Relaxed structures: Pnnm FeSe2(010) on I-42d CuGaSe2(101)

6 cells of FeSe2(010) on 3 of CuGaSe2(101), with [20-1] along [1-3-1]; the film is strained by +5.0% and −3.2% in the plane and −0.3% along its normal. The learned potential PET-MAD placed the film on the substrate, for up to three pairs of terminations. DFT then relaxed up to 6 Å on each side of the interface, with the rest of the substrate held and the rest of the film rigid, and the same atoms of each slab alone.

The interface (30 Cu, 48 Fe, 30 Ga and 156 Se atoms), relaxed in r2SCAN+rVV10:
264
Lattice="8.3915 6.1885 0 -8.3915 6.1885 0 0 0 60.48" pbc="T T F"
Se -6.977 5.305 6.623
Se -1.382 5.305 6.623
Se 4.212 5.305 6.623
Se 1.314 2.914 7.634
Se -1.483 9.103 7.634
Se 4.111 9.103 7.634
Ga -5.987 7.027 7.812
Ga -0.393 7.027 7.812
Ga 5.201 7.027 7.812
Ga -2.809 4.657 8.408
Ga 2.785 4.657 8.408
Ga -0.012 10.845 8.408
Se -4.11 6.612 9.187
Se 1.484 6.612 9.187
Se 7.079 6.612 9.187
Cu 0.112 2.336 9.628
Cu -2.685 8.524 9.628
Cu 2.91 8.524 9.628
Se -1.396 4.105 10.325
Se 4.198 4.105 10.325
Se 1.401 10.294 10.325
Cu -5.627 5.978 10.941
Cu -0.032 5.978 10.941
Cu 5.562 5.978 10.941
Se 1.394 1.666 11.559
Se -1.404 7.855 11.559
Se 4.191 7.855 11.559
Ga -2.797 3.527 12.2
Ga 2.797 3.527 12.2
Ga 0 9.715 12.2
Se -4.217 5.39 12.824
Se 1.377 5.39 12.824
Se 6.971 5.39 12.824
Ga 0 1.065 13.447
Ga -2.797 7.253 13.447
Ga 2.797 7.253 13.447
Se -1.399 2.938 14.09
Se -4.196 9.126 14.09
Se 1.399 9.126 14.09
Cu -5.594 4.791 14.695
Cu 0 4.791 14.695
Cu 5.594 4.791 14.695
Se -6.971 6.654 15.319
Se -1.377 6.654 15.319
Se 4.217 6.654 15.319
Cu -2.797 2.329 15.943
Cu 2.797 2.329 15.943
Cu 0 8.518 15.943
Se -4.196 4.183 16.547
Se 1.399 4.183 16.547
Se -1.399 10.371 16.547
Ga -2.797 6.055 17.19
Ga 2.797 6.055 17.19
Ga 0 12.244 17.19
Se -1.42 1.73 17.814
Se -4.217 7.919 17.814
Se 1.377 7.919 17.814
Ga 0 3.593 18.438
Ga -2.797 9.782 18.438
Ga 2.797 9.782 18.438
Se -6.993 5.466 19.081
Se -1.399 5.466 19.081
Se 4.196 5.466 19.081
Cu -5.594 7.32 19.685
Cu 0 7.32 19.685
Cu 5.594 7.32 19.685
Se 1.42 2.994 20.309
Se -1.377 9.183 20.309
Se 4.217 9.183 20.309
Cu -2.797 4.858 20.933
Cu 2.797 4.858 20.933
Cu 0 11.046 20.933
Se -4.196 6.711 21.537
Se 1.399 6.711 21.537
Se 6.993 6.711 21.537
Ga 0 2.396 22.18
Ga -2.797 8.584 22.18
Ga 2.797 8.584 22.18
Se -1.42 4.259 22.804
Se 4.174 4.259 22.804
Se 1.377 10.447 22.804
Ga -5.594 6.122 23.428
Ga 0 6.122 23.428
Ga 5.594 6.122 23.428
Se 1.399 1.806 24.071
Se -1.399 7.995 24.071
Se 4.196 7.995 24.071
Cu -2.797 3.66 24.675
Cu 2.797 3.66 24.675
Cu 0 9.848 24.675
Se -4.174 5.523 25.299
Se 1.42 5.523 25.299
Se 7.014 5.523 25.299
Cu 0.018 1.19 25.948
Cu 2.878 7.312 25.939
Cu -2.792 7.38 25.934
Se 1.52 9.23 26.394
Se -4.222 9.223 26.522
Se -1.462 2.969 26.574
Ga 5.565 4.906 27.113
Ga -0.036 4.84 27.154
Ga -5.549 4.907 27.187
Se -6.955 6.802 27.804
Se -1.383 6.781 27.784
Se 4.136 6.7 27.861
Ga 0.137 8.601 28.234
Ga 2.819 2.539 28.481
Ga -2.779 2.381 28.601
Se -1.214 10.511 28.819
Se -4.066 4.429 29.047
Se 1.216 4.251 29.146
Cu -0.216 0.263 29.414
Cu -3.038 6.688 29.456
Cu 2.86 6.061 29.826
Se 1.573 8.131 30.092
Cu -2.646 9.341 30.176
Cu -0.112 2.622 30.296
Se -4.535 8.146 30.528
Se 6.352 7.358 30.603
Cu 2.75 9.991 30.768
Se -0.01 6.887 31.643
Se 3.3 5.597 32.122
Se -2.045 3.967 32.248
Se -5.025 5.481 32.24
Se 0.705 1.659 32.342
Se -1.991 9.867 32.383
Fe -1.626 1.829 33.065
Fe -4.081 3.535 33.218
Fe 4.143 3.606 33.15
Fe -7.064 5.717 33.236
Fe 1.222 5.652 33.177
Fe -1.424 7.761 33.264
Se 1.862 9.608 33.725
Se 1.876 3.474 33.821
Se 7.465 5.602 33.815
Se 4.591 7.546 33.772
Se -0.966 5.522 33.937
Se -3.626 7.649 33.853
Se -0.946 2.467 35.208
Se -3.712 4.483 35.235
Se 4.669 4.498 35.187
Se 1.86 6.549 35.182
Se -6.49 6.591 35.214
Se -0.888 8.658 35.245
Fe 4.078 6.691 35.915
Fe -1.506 10.857 35.946
Fe 1.287 2.579 35.951
Fe -1.514 4.633 36.002
Fe -4.277 6.716 35.955
Fe 1.309 8.774 35.96
Se 3.515 2.724 36.701
Se 0.721 4.786 36.72
Se -2.076 6.858 36.737
Se 6.3 6.862 36.689
Se 3.506 8.909 36.709
Se 0.729 10.976 36.702
Se 0.718 1.692 38.081
Se -2.079 3.755 38.081
Se -4.876 5.817 38.081
Se 3.515 5.817 38.081
Se 0.718 7.88 38.081
Se -2.079 9.943 38.081
Fe -1.505 1.543 38.825
Fe -4.302 3.605 38.825
Fe 4.089 3.605 38.825
Fe -7.099 5.668 38.825
Fe 1.292 5.668 38.825
Fe -1.505 7.731 38.825
Se 1.867 3.453 39.57
Se -0.93 5.516 39.57
Se 7.462 5.516 39.57
Se -3.727 7.579 39.57
Se 4.665 7.579 39.57
Se 1.867 9.642 39.57
Se -0.93 2.423 40.942
Se -3.727 4.486 40.942
Se 4.664 4.486 40.942
Se -6.524 6.549 40.942
Se 1.867 6.549 40.942
Se -0.93 8.612 40.942
Fe 1.294 2.574 41.689
Fe -1.503 4.637 41.689
Fe -4.301 6.7 41.689
Fe 4.091 6.7 41.689
Fe 1.294 8.763 41.689
Fe -1.504 10.825 41.689
Se 3.516 2.722 42.434
Se 0.718 4.785 42.434
Se -2.079 6.848 42.434
Se 6.313 6.848 42.434
Se 3.516 8.911 42.434
Se 0.718 10.974 42.434
Se 0.718 1.692 43.808
Se -2.079 3.755 43.808
Se -4.876 5.817 43.808
Se 3.515 5.817 43.808
Se 0.718 7.88 43.808
Se -2.079 9.943 43.808
Fe -1.505 1.543 44.553
Fe -4.302 3.605 44.553
Fe 4.089 3.605 44.553
Fe -7.099 5.668 44.553
Fe 1.292 5.668 44.553
Fe -1.505 7.731 44.553
Se 1.867 3.453 45.297
Se -0.93 5.516 45.297
Se 7.462 5.516 45.297
Se -3.727 7.579 45.297
Se 4.665 7.579 45.297
Se 1.867 9.642 45.297
Se -0.93 2.423 46.67
Se -3.727 4.486 46.67
Se 4.664 4.486 46.67
Se -6.524 6.549 46.67
Se 1.867 6.549 46.67
Se -0.93 8.612 46.67
Fe 1.294 2.574 47.417
Fe -1.503 4.637 47.417
Fe -4.301 6.7 47.417
Fe 4.091 6.7 47.417
Fe 1.294 8.763 47.417
Fe -1.504 10.825 47.417
Se 3.516 2.722 48.161
Se 0.718 4.785 48.161
Se -2.079 6.848 48.161
Se 6.313 6.848 48.161
Se 3.516 8.911 48.161
Se 0.718 10.974 48.161
Se 0.724 1.688 49.529
Se -2.073 3.751 49.529
Se -4.871 5.814 49.529
Se 3.521 5.814 49.529
Se 0.724 7.877 49.529
Se -2.074 9.94 49.529
Fe -1.502 1.542 50.272
Fe -4.299 3.605 50.272
Fe 4.092 3.605 50.272
Fe -7.096 5.668 50.272
Fe 1.295 5.668 50.272
Fe -1.502 7.731 50.272
Se 1.881 3.482 51.008
Se -0.916 5.545 51.008
Se 7.475 5.545 51.008
Se -3.713 7.608 51.008
Se 4.678 7.608 51.008
Se 1.881 9.671 51.008
Se -0.938 2.429 52.451
Se -3.735 4.492 52.451
Se 4.657 4.492 52.451
Se -6.532 6.554 52.451
Se 1.86 6.554 52.451
Se -0.938 8.617 52.451
Fe 1.343 2.674 53.005
Fe -1.454 4.737 53.005
Fe -4.252 6.8 53.005
Fe 4.14 6.8 53.005
Fe 1.343 8.863 53.005
Fe -1.454 10.926 53.005
Se 3.478 2.662 53.913
Se 0.681 4.725 53.913
Se -2.116 6.788 53.913
Se 6.276 6.788 53.913
Se 3.478 8.851 53.913
Se 0.681 10.913 53.913

The strained slab of Pnnm FeSe2(010) alone (48 Fe and 96 Se atoms), relaxed in r2SCAN+rVV10:
144
Lattice="8.3915 6.1885 0 -8.3915 6.1885 0 0 0 35.84" pbc="T T F"
Se 0.651 1.498 7.11
Se -2.146 3.56 7.11
Se -4.943 5.623 7.11
Se 3.449 5.623 7.11
Se 0.651 7.686 7.11
Se -2.146 9.749 7.11
Fe -1.48 1.521 8.014
Fe -4.277 3.583 8.014
Fe 4.114 3.584 8.014
Fe -7.075 5.646 8.014
Fe 1.317 5.646 8.014
Fe -1.48 7.709 8.014
Se 1.84 3.363 8.591
Se -0.957 5.426 8.591
Se -3.755 7.488 8.591
Se 4.637 7.488 8.591
Se 1.84 9.551 8.591
Se -0.957 11.614 8.591
Se -0.944 2.345 10.023
Se -3.742 4.408 10.023
Se 4.65 4.408 10.023
Se -6.539 6.47 10.023
Se 1.853 6.47 10.023
Se -0.945 8.533 10.023
Fe 1.269 2.475 10.758
Fe -1.528 4.538 10.758
Fe -4.325 6.601 10.758
Fe 4.066 6.601 10.758
Fe 1.269 8.663 10.758
Fe -1.528 10.726 10.758
Se 3.49 2.623 11.508
Se 0.693 4.686 11.508
Se -2.104 6.749 11.508
Se 6.287 6.749 11.508
Se 3.49 8.812 11.508
Se 0.693 10.875 11.508
Se 0.697 1.596 12.883
Se -2.1 3.659 12.883
Se -4.897 5.721 12.883
Se 3.494 5.721 12.883
Se 0.697 7.784 12.883
Se -2.1 9.847 12.883
Fe -1.526 1.447 13.627
Fe -4.323 3.509 13.627
Fe 4.068 3.509 13.627
Fe -7.12 5.572 13.627
Fe 1.271 5.572 13.627
Fe -1.526 7.635 13.627
Se 1.846 3.357 14.371
Se -0.951 5.42 14.371
Se -3.748 7.483 14.371
Se 4.644 7.483 14.371
Se 1.846 9.546 14.371
Se -0.951 11.608 14.371
Se -0.951 2.327 15.744
Se -3.748 4.39 15.744
Se 4.643 4.39 15.744
Se -6.545 6.453 15.744
Se 1.846 6.453 15.744
Se -0.951 8.516 15.744
Fe 1.273 2.478 16.491
Fe -1.525 4.541 16.491
Fe -4.322 6.604 16.491
Fe 4.07 6.604 16.491
Fe 1.273 8.667 16.491
Fe -1.524 10.729 16.491
Se 3.494 2.626 17.235
Se 0.697 4.689 17.235
Se -2.1 6.752 17.235
Se 6.292 6.752 17.235
Se 3.494 8.815 17.235
Se 0.697 10.878 17.235
Se 0.697 1.596 18.61
Se -2.1 3.659 18.61
Se -4.897 5.721 18.61
Se 3.494 5.721 18.61
Se 0.697 7.784 18.61
Se -2.1 9.847 18.61
Fe -1.526 1.447 19.354
Fe -4.323 3.509 19.354
Fe 4.068 3.509 19.354
Fe -7.12 5.572 19.354
Fe 1.271 5.572 19.354
Fe -1.526 7.635 19.354
Se 1.846 3.357 20.099
Se -0.951 5.42 20.099
Se -3.748 7.483 20.099
Se 4.644 7.483 20.099
Se 1.846 9.546 20.099
Se -0.951 11.608 20.099
Se -0.951 2.327 21.472
Se -3.748 4.39 21.472
Se 4.643 4.39 21.472
Se -6.545 6.453 21.472
Se 1.846 6.453 21.472
Se -0.951 8.516 21.472
Fe 1.273 2.478 22.219
Fe -1.525 4.541 22.219
Fe -4.322 6.604 22.219
Fe 4.07 6.604 22.219
Fe 1.273 8.667 22.219
Fe -1.524 10.729 22.219
Se 3.494 2.626 22.963
Se 0.697 4.689 22.963
Se -2.1 6.752 22.963
Se 6.292 6.752 22.963
Se 3.494 8.815 22.963
Se 0.697 10.878 22.963
Se 0.703 1.592 24.331
Se -2.095 3.655 24.331
Se -4.892 5.718 24.331
Se 3.5 5.718 24.331
Se 0.703 7.781 24.331
Se -2.095 9.844 24.331
Fe -1.523 1.446 25.074
Fe -4.32 3.509 25.074
Fe 4.071 3.509 25.074
Fe -7.117 5.572 25.074
Fe 1.274 5.572 25.074
Fe -1.523 7.635 25.074
Se 1.86 3.386 25.81
Se -0.937 5.449 25.81
Se -3.734 7.512 25.81
Se 4.657 7.512 25.81
Se 1.86 9.575 25.81
Se -0.937 11.637 25.81
Se -0.959 2.333 27.253
Se -3.756 4.396 27.253
Se 4.636 4.396 27.253
Se -6.553 6.458 27.253
Se 1.839 6.458 27.253
Se -0.959 8.521 27.253
Fe 1.322 2.578 27.807
Fe -1.475 4.641 27.807
Fe -4.273 6.704 27.807
Fe 4.119 6.704 27.807
Fe 1.322 8.767 27.807
Fe -1.476 10.83 27.807
Se 3.457 2.566 28.715
Se 0.66 4.629 28.715
Se -2.137 6.692 28.715
Se 6.255 6.692 28.715
Se 3.457 8.755 28.715
Se 0.66 10.818 28.715

The interface (30 Cu, 48 Fe, 30 Ga and 156 Se atoms), relaxed in r2SCAN+rVV10:
264
Lattice="8.3915 6.1885 0 -8.3915 6.1885 0 0 0 60.48" pbc="T T F"
Se -1.78 1.667 6.628
Se -4.577 7.855 6.628
Se 1.018 7.855 6.628
Cu -0.081 0.382 7.319
Cu -2.878 6.571 7.319
Cu 2.717 6.571 7.319
Cu -0.322 2.949 7.914
Cu -3.119 9.137 7.914
Cu 2.475 9.137 7.914
Se -6.889 5.226 8.211
Se -1.294 5.226 8.211
Se 4.3 5.226 8.211
Ga -5.51 7.199 8.72
Ga 0.085 7.199 8.72
Ga 5.679 7.199 8.72
Se 1.42 2.841 9.465
Se -1.377 9.029 9.465
Se 4.217 9.029 9.465
Ga -2.793 4.752 10.062
Ga 2.802 4.752 10.062
Ga 0.004 10.941 10.062
Se -4.199 6.607 10.7
Se 1.395 6.607 10.7
Se 6.989 6.607 10.7
Cu -0.005 2.265 11.303
Cu -2.803 8.454 11.303
Cu 2.792 8.454 11.303
Se -1.377 4.126 11.927
Se 4.217 4.126 11.927
Se 1.42 10.314 11.927
Cu -5.594 5.989 12.551
Cu 0 5.989 12.551
Cu 5.594 5.989 12.551
Se 1.399 1.654 13.155
Se -1.399 7.842 13.155
Se 4.196 7.842 13.155
Ga -2.797 3.527 13.798
Ga 2.797 3.527 13.798
Ga 0 9.715 13.798
Se -4.217 5.39 14.422
Se 1.377 5.39 14.422
Se 6.971 5.39 14.422
Ga 0 1.065 15.046
Ga -2.797 7.253 15.046
Ga 2.797 7.253 15.046
Se -1.399 2.938 15.689
Se -4.196 9.126 15.689
Se 1.399 9.126 15.689
Cu -5.594 4.791 16.293
Cu 0 4.791 16.293
Cu 5.594 4.791 16.293
Se -6.971 6.654 16.917
Se -1.377 6.654 16.917
Se 4.217 6.654 16.917
Cu -2.797 2.329 17.541
Cu 2.797 2.329 17.541
Cu 0 8.518 17.541
Se -4.196 4.183 18.145
Se 1.399 4.183 18.145
Se -1.399 10.371 18.145
Ga -2.797 6.055 18.788
Ga 2.797 6.055 18.788
Ga 0 12.244 18.788
Se -1.42 1.73 19.412
Se -4.217 7.919 19.412
Se 1.377 7.919 19.412
Ga 0 3.593 20.036
Ga -2.797 9.782 20.036
Ga 2.797 9.782 20.036
Se -6.993 5.466 20.679
Se -1.399 5.466 20.679
Se 4.196 5.466 20.679
Cu -5.594 7.32 21.284
Cu 0 7.32 21.284
Cu 5.594 7.32 21.284
Se 1.42 2.994 21.907
Se -1.377 9.183 21.907
Se 4.217 9.183 21.907
Cu -2.797 4.858 22.531
Cu 2.797 4.858 22.531
Cu 0 11.046 22.531
Se -4.196 6.711 23.136
Se 1.399 6.711 23.136
Se 6.993 6.711 23.136
Ga 0 2.396 23.779
Ga -2.797 8.584 23.779
Ga 2.797 8.584 23.779
Se -1.42 4.259 24.403
Se 4.174 4.259 24.403
Se 1.377 10.447 24.403
Ga -5.594 6.122 25.026
Ga 0 6.122 25.026
Ga 5.594 6.122 25.026
Se 1.488 1.887 25.631
Se 4.214 7.994 25.642
Se -1.47 7.952 25.7
Cu -0.048 9.791 26.198
Cu -2.796 3.662 26.28
Cu 2.933 3.71 26.422
Se 7.157 5.586 26.785
Se -4.193 5.492 26.924
Se 1.321 5.483 26.957
Cu 2.82 7.268 27.446
Cu 0.148 1.242 27.491
Cu -2.926 7.431 27.57
Se 1.419 9.128 27.937
Se -1.33 3.099 28.09
Se 4.269 3.172 28.364
Ga 5.888 4.934 28.725
Ga -5.786 4.959 28.735
Ga -0.217 5.14 28.859
Se 4.285 6.637 29.227
Se -6.744 7.067 29.276
Ga -3.182 2.564 29.409
Se -1.685 6.933 29.576
Ga -0.04 8.69 29.8
Se -0.494 11.059 30.213
Ga 2.916 2.775 30.493
Se -4.721 3.796 30.658
Se 1.241 4.744 30.658
Se 0.509 2.04 32.096
Se -1.955 4.346 32.124
Se 0.716 8.487 32.145
Se -4.872 6.516 32.166
Se 3.514 6.457 32.184
Se -2.351 10.38 32.194
Fe 0.29 4.187 32.919
Fe 2.927 8.606 32.89
Fe -0.077 10.543 32.91
Fe 2.671 2.388 32.959
Fe -2.7 6.398 32.995
Fe 5.632 6.403 33.047
Se -3.216 2.538 33.581
Se -6.134 4.644 33.557
Se -0.434 6.554 33.568
Se -0.523 0.392 33.673
Se 2.414 4.633 33.674
Se -3.377 8.66 33.67
Se -0.447 3.501 35.029
Se -3.294 5.572 35.024
Se 2.348 7.703 34.991
Se -0.512 9.692 35.004
Se 5.112 5.587 35.072
Se -6.127 7.664 35.05
Fe 0.113 7.499 35.717
Fe 0.082 1.303 35.803
Fe -2.684 3.393 35.753
Fe -5.522 5.463 35.751
Fe 2.899 5.454 35.783
Fe -2.717 9.553 35.795
Se 3.461 3.23 36.539
Se 0.677 5.293 36.509
Se -2.114 7.349 36.505
Se 6.26 7.367 36.532
Se 3.471 9.441 36.492
Se 0.661 11.471 36.516
Se 0.673 2.201 37.891
Se -2.124 4.264 37.891
Se -4.921 6.326 37.891
Se 3.47 6.326 37.891
Se 0.673 8.389 37.891
Se -2.124 10.452 37.891
Fe 2.896 2.35 38.635
Fe 0.099 4.413 38.635
Fe -2.699 6.475 38.635
Fe 5.693 6.475 38.635
Fe 2.896 8.538 38.635
Fe 0.099 10.601 38.635
Se -0.477 0.439 39.38
Se -3.274 2.502 39.38
Se -6.071 4.565 39.38
Se 2.321 4.565 39.38
Se -0.477 6.628 39.38
Se -3.274 8.691 39.38
Se -0.477 3.532 40.752
Se -3.274 5.595 40.752
Se 5.118 5.595 40.752
Se -6.071 7.658 40.752
Se 2.321 7.658 40.752
Se -0.476 9.72 40.752
Fe 0.097 1.318 41.499
Fe -2.7 3.381 41.499
Fe -5.497 5.444 41.499
Fe 2.894 5.444 41.499
Fe 0.097 7.507 41.499
Fe -2.7 9.569 41.499
Se 3.47 3.233 42.244
Se 0.672 5.296 42.244
Se -2.125 7.359 42.244
Se 6.267 7.359 42.244
Se 3.469 9.421 42.244
Se 0.672 11.484 42.244
Se 0.673 2.201 43.619
Se -2.124 4.264 43.619
Se -4.921 6.326 43.619
Se 3.47 6.326 43.619
Se 0.673 8.389 43.619
Se -2.124 10.452 43.619
Fe 2.896 2.35 44.363
Fe 0.099 4.413 44.363
Fe -2.699 6.475 44.363
Fe 5.693 6.475 44.363
Fe 2.896 8.538 44.363
Fe 0.099 10.601 44.363
Se -0.477 0.439 45.108
Se -3.274 2.502 45.108
Se -6.071 4.565 45.108
Se 2.321 4.565 45.108
Se -0.477 6.628 45.108
Se -3.274 8.691 45.108
Se -0.477 3.532 46.48
Se -3.274 5.595 46.48
Se 5.118 5.595 46.48
Se -6.071 7.658 46.48
Se 2.321 7.658 46.48
Se -0.476 9.72 46.48
Fe 0.097 1.318 47.227
Fe -2.7 3.381 47.227
Fe -5.497 5.444 47.227
Fe 2.894 5.444 47.227
Fe 0.097 7.507 47.227
Fe -2.7 9.569 47.227
Se 3.47 3.233 47.972
Se 0.672 5.296 47.972
Se -2.125 7.359 47.972
Se 6.267 7.359 47.972
Se 3.469 9.421 47.972
Se 0.672 11.484 47.972
Se 0.667 2.204 49.34
Se -2.13 4.267 49.34
Se -4.927 6.33 49.34
Se 3.464 6.33 49.34
Se 0.667 8.392 49.34
Se -2.13 10.455 49.34
Fe 2.893 2.35 50.082
Fe 0.095 4.413 50.082
Fe -2.702 6.476 50.082
Fe 5.69 6.476 50.082
Fe 2.893 8.539 50.082
Fe 0.095 10.601 50.082
Se -0.49 0.41 50.818
Se -3.288 2.473 50.818
Se -6.085 4.536 50.818
Se 2.307 4.536 50.818
Se -0.49 6.599 50.818
Se -3.288 8.662 50.818
Se -0.469 3.527 52.261
Se -3.266 5.589 52.261
Se 5.125 5.589 52.261
Se -6.063 7.652 52.261
Se 2.328 7.652 52.261
Se -0.469 9.715 52.261
Fe 0.048 1.218 52.815
Fe -2.749 3.281 52.815
Fe -5.546 5.344 52.815
Fe 2.845 5.344 52.815
Fe 0.048 7.407 52.815
Fe -2.749 9.469 52.815
Se 3.507 3.293 53.723
Se 0.709 5.356 53.723
Se -2.088 7.419 53.723
Se 6.304 7.419 53.723
Se 3.507 9.482 53.723
Se 0.71 11.544 53.723
